Relaxed structures from a DFT study of BuNH2 adsorbed on hydroxylated anatase TiO2(001), with 4.7 terminal OH per nm²

They can include metastable forms and reference structures, such as a clean host or a free molecule. Learned potentials proposed many of the starting structures, and made any amorphous part.

A slab (C4H23NO78Ti36), relaxed in r2SCAN+rVV10 with the first 63 atoms held:
142
Lattice="11.3252 0 0 0 11.3252 0 0 0 33" pbc="T T F"
H 8.209 0.358 5
H 1.219 0.565 5.51
H 5.074 3.08 5.616
O 7.602 0.597 5.709
H 11.316 2.146 5.725
O 0.296 0.587 5.818
O 3.492 0.589 5.821
H 3.692 1.567 5.768
H 7.426 2.144 5.76
O 11.254 3.138 5.788
O 4.137 3.077 5.883
O 7.269 3.125 5.881
O 0.017 5.879 6.621
O 3.733 5.895 6.627
O 7.56 5.909 6.598
O 11.28 9.149 6.622
O 3.805 9.166 6.598
O 7.571 9.197 6.658
Ti 11.31 4.165 7.205
Ti 3.755 10.856 7.22
Ti 7.536 10.867 7.233
Ti 3.772 4.221 7.28
Ti 7.527 4.213 7.252
Ti 11.322 10.812 7.269
Ti -0.001 7.499 7.414
Ti 3.772 7.538 7.405
Ti 7.549 7.511 7.417
O 9.453 11.131 7.65
O 5.666 11.151 7.643
O 1.909 3.917 7.657
O 9.411 4.004 7.693
O 5.644 4.198 7.778
O 5.663 7.532 7.775
O 9.434 7.519 7.785
O 1.884 7.566 7.78
O 1.871 10.9 7.752
O 3.765 3.738 9.233
O 7.541 3.722 9.218
O 11.323 3.737 9.187
O 7.551 11.246 9.197
O 11.315 11.25 9.237
O 3.781 11.277 9.204
O 3.774 7.502 9.328
O 7.546 7.479 9.333
O 11.324 7.494 9.337
Ti 1.874 3.714 9.639
Ti 9.431 3.734 9.633
Ti 5.655 11.305 9.639
Ti 9.438 11.298 9.65
Ti 5.659 3.75 9.663
Ti 1.887 7.501 9.727
Ti 5.658 7.518 9.728
Ti 9.437 7.51 9.728
Ti 1.89 11.271 9.658
O 1.877 1.839 10.058
O 5.665 1.846 10.059
O 9.434 1.844 10.06
O 1.883 5.615 10.093
O 5.657 5.631 10.125
O 9.435 5.617 10.103
O 1.894 9.389 10.119
O 5.66 9.404 10.093
O 9.427 9.398 10.096
O 5.631 11.285 11.609
O 9.45 11.295 11.64
O 1.921 3.721 11.652
O 5.673 3.721 11.695
O 9.392 3.724 11.668
O 1.863 7.508 11.682
O 5.664 7.522 11.697
O 9.438 7.504 11.691
O 1.864 11.298 11.665
Ti 5.635 9.41 12.03
Ti 9.456 9.412 12.036
Ti 5.65 1.829 12.077
Ti 1.896 1.868 12.091
Ti 9.427 1.867 12.082
Ti 1.899 5.606 12.086
Ti 5.679 5.594 12.118
Ti 9.441 5.598 12.122
Ti 1.819 9.413 12.062
O 3.743 9.406 12.438
O 7.534 9.418 12.421
O 3.767 1.814 12.531
O 7.544 1.776 12.487
O 11.32 1.864 12.505
O 0.007 5.545 12.509
O 3.804 5.646 12.51
O 11.299 9.387 12.462
O 7.548 5.641 12.575
O 5.675 1.492 13.995
O 1.927 5.88 13.986
O 1.845 9.412 14.022
O 9.421 9.388 13.986
O 5.64 9.463 13.99
O 9.402 1.778 14.073
O 1.893 1.874 14.102
O 5.649 5.773 14.122
O 9.463 5.784 14.075
Ti 3.724 9.427 14.334
Ti 7.511 9.394 14.319
Ti 3.788 1.449 14.522
Ti 7.552 1.386 14.452
Ti 0.026 1.56 14.463
Ti 0.042 5.962 14.488
Ti 3.791 6.078 14.48
Ti 11.259 9.386 14.478
Ti 7.573 6.043 14.557
O 0.052 11.213 14.886
O 0.087 7.646 15.018
O 3.78 7.765 15.095
O 7.564 7.767 15.13
O 7.625 11.048 15.118
O 3.706 11.082 15.124
O 4.075 2.475 15.948
O 7.273 2.481 15.921
O 3.469 4.978 15.934
H 3.894 3.458 16.013
H 7.56 4.058 16.048
O 0.307 4.989 15.963
O 7.617 5.049 16.009
O 11.135 2.485 16.083
H 0.15 4.01 16.087
H 6.344 2.465 16.214
H 2.524 4.956 16.171
H 10.262 2.47 16.491
H 9.714 8.705 16.576
N 10.426 9.432 16.565
H 1.704 10.229 16.69
H 9.959 10.325 16.697
H 0.493 8.192 17.486
C 0.08 9.189 17.651
C 1.182 10.232 17.653
H 0.745 11.234 17.745
H 3.827 11.071 17.822
H 10.894 9.18 18.62
H 2.639 9.009 18.65
C 2.194 10.004 18.768
C 3.287 11.064 18.771
H 2.864 0.737 18.907
H 4.008 10.892 19.572
H 1.677 9.997 19.734

A slab (C4H23NO78Ti36), relaxed in r2SCAN+rVV10 with the first 63 atoms held:
142
Lattice="11.3252 0 0 0 11.3252 0 0 0 33" pbc="T T F"
H 8.209 0.358 5
H 1.219 0.565 5.51
H 5.074 3.08 5.616
O 7.602 0.597 5.709
H 11.316 2.146 5.725
O 0.296 0.587 5.818
O 3.492 0.589 5.821
H 3.692 1.567 5.768
H 7.426 2.144 5.76
O 11.254 3.138 5.788
O 4.137 3.077 5.883
O 7.269 3.125 5.881
O 0.017 5.879 6.621
O 3.733 5.895 6.627
O 7.56 5.909 6.598
O 11.28 9.149 6.622
O 3.805 9.166 6.598
O 7.571 9.197 6.658
Ti 11.31 4.165 7.205
Ti 3.755 10.856 7.22
Ti 7.536 10.867 7.233
Ti 3.772 4.221 7.28
Ti 7.527 4.213 7.252
Ti 11.322 10.812 7.269
Ti -0.001 7.499 7.414
Ti 3.772 7.538 7.405
Ti 7.549 7.511 7.417
O 9.453 11.131 7.65
O 5.666 11.151 7.643
O 1.909 3.917 7.657
O 9.411 4.004 7.693
O 5.644 4.198 7.778
O 5.663 7.532 7.775
O 9.434 7.519 7.785
O 1.884 7.566 7.78
O 1.871 10.9 7.752
O 3.765 3.738 9.233
O 7.541 3.722 9.218
O 11.323 3.737 9.187
O 7.551 11.246 9.197
O 11.315 11.25 9.237
O 3.781 11.277 9.204
O 3.774 7.502 9.328
O 7.546 7.479 9.333
O 11.324 7.494 9.337
Ti 1.874 3.714 9.639
Ti 9.431 3.734 9.633
Ti 5.655 11.305 9.639
Ti 9.438 11.298 9.65
Ti 5.659 3.75 9.663
Ti 1.887 7.501 9.727
Ti 5.658 7.518 9.728
Ti 9.437 7.51 9.728
Ti 1.89 11.271 9.658
O 1.877 1.839 10.058
O 5.665 1.846 10.059
O 9.434 1.844 10.06
O 1.883 5.615 10.093
O 5.657 5.631 10.125
O 9.435 5.617 10.103
O 1.894 9.389 10.119
O 5.66 9.404 10.093
O 9.427 9.398 10.096
O 5.662 11.297 11.628
O 9.425 11.282 11.607
O 1.89 3.726 11.672
O 5.644 3.729 11.692
O 9.442 3.724 11.683
O 1.873 7.514 11.666
O 5.671 7.517 11.696
O 9.434 7.505 11.693
O 1.894 11.294 11.658
Ti 1.881 9.417 12.038
Ti 5.671 9.416 12.032
Ti 9.429 9.404 12.032
Ti 5.676 1.845 12.113
Ti 9.42 1.837 12.074
Ti 1.886 1.866 12.098
Ti 1.876 5.619 12.091
Ti 5.667 5.595 12.124
Ti 9.435 5.584 12.129
O 3.773 9.405 12.427
O 7.55 9.42 12.432
O 11.321 9.414 12.435
O 0.008 1.826 12.515
O 7.549 1.876 12.506
O 3.773 5.631 12.529
O 11.323 5.598 12.544
O 3.762 1.827 12.56
O 7.543 5.616 12.585
O 9.451 1.378 13.958
O 1.891 6.07 13.98
O 1.888 9.383 13.991
O 5.658 9.419 13.979
O 9.436 9.415 13.986
O 5.667 1.558 14.053
O 1.862 1.71 14.107
O 5.623 5.792 14.114
O 9.458 5.817 14.093
Ti 3.774 9.404 14.337
Ti 7.55 9.376 14.367
Ti 11.32 9.395 14.357
Ti 3.775 1.417 14.515
Ti 7.582 1.351 14.509
Ti 11.314 1.381 14.466
Ti 0.013 6.083 14.516
Ti 3.764 6.096 14.474
Ti 7.551 6.023 14.567
O 3.812 7.77 15.136
O 0.042 11.043 15.146
O 3.76 11.058 15.136
O 7.534 7.734 15.159
O 11.295 7.773 15.166
O 7.523 10.972 15.212
O 10.897 2.541 15.846
O 7.772 2.41 15.85
H 7.665 3.954 15.937
O 3.357 4.943 15.869
O 0.334 4.999 15.901
O 3.872 2.446 16.004
H 9.94 2.572 16.033
H 3.702 3.438 15.974
H 0.061 4.038 15.95
O 7.561 4.956 15.97
H 2.397 4.952 16.064
H 5.611 11.312 16.939
H 6.728 2.147 17.041
H 5.057 2.196 17.198
H 6.812 9.326 17.373
H 9.305 9.499 17.484
H 8.008 0.258 17.583
N 5.927 1.892 17.698
C 5.91 0.412 17.898
H 8.725 8.041 18.286
C 8.722 9.13 18.332
C 7.303 9.682 18.285
C 7.272 11.209 18.299
H 5.134 0.175 18.629
H 6.034 2.4 18.57
H 6.714 9.288 19.12
H 9.238 9.437 19.245
H 7.557 0.26 19.289

A slab (C4H23NO78Ti36), relaxed in r2SCAN+rVV10 with the first 63 atoms held:
142
Lattice="11.3252 0 0 0 11.3252 0 0 0 33" pbc="T T F"
H 8.209 0.358 5
H 1.219 0.565 5.51
H 5.074 3.08 5.616
O 7.602 0.597 5.709
H 11.316 2.146 5.725
O 0.296 0.587 5.818
O 3.492 0.589 5.821
H 3.692 1.567 5.768
H 7.426 2.144 5.76
O 11.254 3.138 5.788
O 4.137 3.077 5.883
O 7.269 3.125 5.881
O 0.017 5.879 6.621
O 3.733 5.895 6.627
O 7.56 5.909 6.598
O 11.28 9.149 6.622
O 3.805 9.166 6.598
O 7.571 9.197 6.658
Ti 11.31 4.165 7.205
Ti 3.755 10.856 7.22
Ti 7.536 10.867 7.233
Ti 3.772 4.221 7.28
Ti 7.527 4.213 7.252
Ti 11.322 10.812 7.269
Ti -0.001 7.499 7.414
Ti 3.772 7.538 7.405
Ti 7.549 7.511 7.417
O 9.453 11.131 7.65
O 5.666 11.151 7.643
O 1.909 3.917 7.657
O 9.411 4.004 7.693
O 5.644 4.198 7.778
O 5.663 7.532 7.775
O 9.434 7.519 7.785
O 1.884 7.566 7.78
O 1.871 10.9 7.752
O 3.765 3.738 9.233
O 7.541 3.722 9.218
O 11.323 3.737 9.187
O 7.551 11.246 9.197
O 11.315 11.25 9.237
O 3.781 11.277 9.204
O 3.774 7.502 9.328
O 7.546 7.479 9.333
O 11.324 7.494 9.337
Ti 1.874 3.714 9.639
Ti 9.431 3.734 9.633
Ti 5.655 11.305 9.639
Ti 9.438 11.298 9.65
Ti 5.659 3.75 9.663
Ti 1.887 7.501 9.727
Ti 5.658 7.518 9.728
Ti 9.437 7.51 9.728
Ti 1.89 11.271 9.658
O 1.877 1.839 10.058
O 5.665 1.846 10.059
O 9.434 1.844 10.06
O 1.883 5.615 10.093
O 5.657 5.631 10.125
O 9.435 5.617 10.103
O 1.894 9.389 10.119
O 5.66 9.404 10.093
O 9.427 9.398 10.096
O 5.641 11.282 11.598
O 9.442 11.299 11.64
O 1.875 3.726 11.675
O 5.675 3.726 11.692
O 9.415 3.728 11.681
O 1.878 7.513 11.669
O 5.657 7.516 11.698
O 9.444 7.509 11.687
O 1.882 11.295 11.655
Ti 1.874 9.413 12.045
Ti 5.653 9.409 12.031
Ti 9.447 9.416 12.033
Ti 5.644 1.824 12.07
Ti 1.865 1.853 12.12
Ti 9.447 1.861 12.11
Ti 1.881 5.607 12.088
Ti 5.663 5.586 12.114
Ti 9.443 5.597 12.118
O 3.768 9.424 12.439
O 7.547 9.424 12.42
O 11.323 9.43 12.442
O 7.54 1.816 12.508
O 3.768 1.863 12.529
O 3.782 5.625 12.525
O 11.322 5.609 12.536
O 11.308 1.86 12.56
O 7.542 5.647 12.569
O 5.66 1.344 13.949
O 1.9 6.029 13.985
O 1.883 9.366 14
O 5.663 9.415 13.981
O 9.431 9.366 13.976
O 1.905 1.608 14.073
O 9.379 1.647 14.097
O 5.64 5.739 14.122
O 9.45 5.833 14.081
Ti 7.549 9.367 14.333
Ti 7.522 1.329 14.443
Ti 3.769 9.394 14.357
Ti 11.32 9.405 14.384
Ti 3.781 1.367 14.493
Ti 7.557 6.035 14.527
Ti 0.02 6.087 14.507
Ti 3.772 6.07 14.479
Ti 11.32 1.421 14.583
O 3.823 7.738 15.132
O 7.535 7.723 15.128
O 7.592 11.003 15.138
O 11.297 7.759 15.186
O 3.746 11.013 15.169
O 11.294 11.01 15.198
H 0.221 3.95 15.845
O 7.083 2.437 15.892
O 4.138 2.461 15.867
O 11.302 2.495 15.911
H 3.867 3.424 15.935
H 7.303 4.018 15.897
O 3.392 4.92 15.882
O 0.278 4.974 15.873
O 7.603 4.965 15.978
H 6.114 2.408 16.055
H 2.44 4.901 16.092
H 10.141 2.973 16.895
H 8.972 4.199 16.992
H 8.557 2.68 17.377
N 9.324 3.35 17.466
H 9.756 6.069 17.523
H 0.697 6.984 17.954
H 10.78 8.176 18.319
H 0.248 4.523 18.367
C 10.134 6.117 18.548
C 11.19 7.212 18.622
C 9.697 3.623 18.881
C 10.695 4.763 18.973
H 9.278 6.371 19.184
H 10.109 2.699 19.287
H 8.779 3.861 19.422
H 0.258 7.312 19.637
H 11.034 4.819 20.012
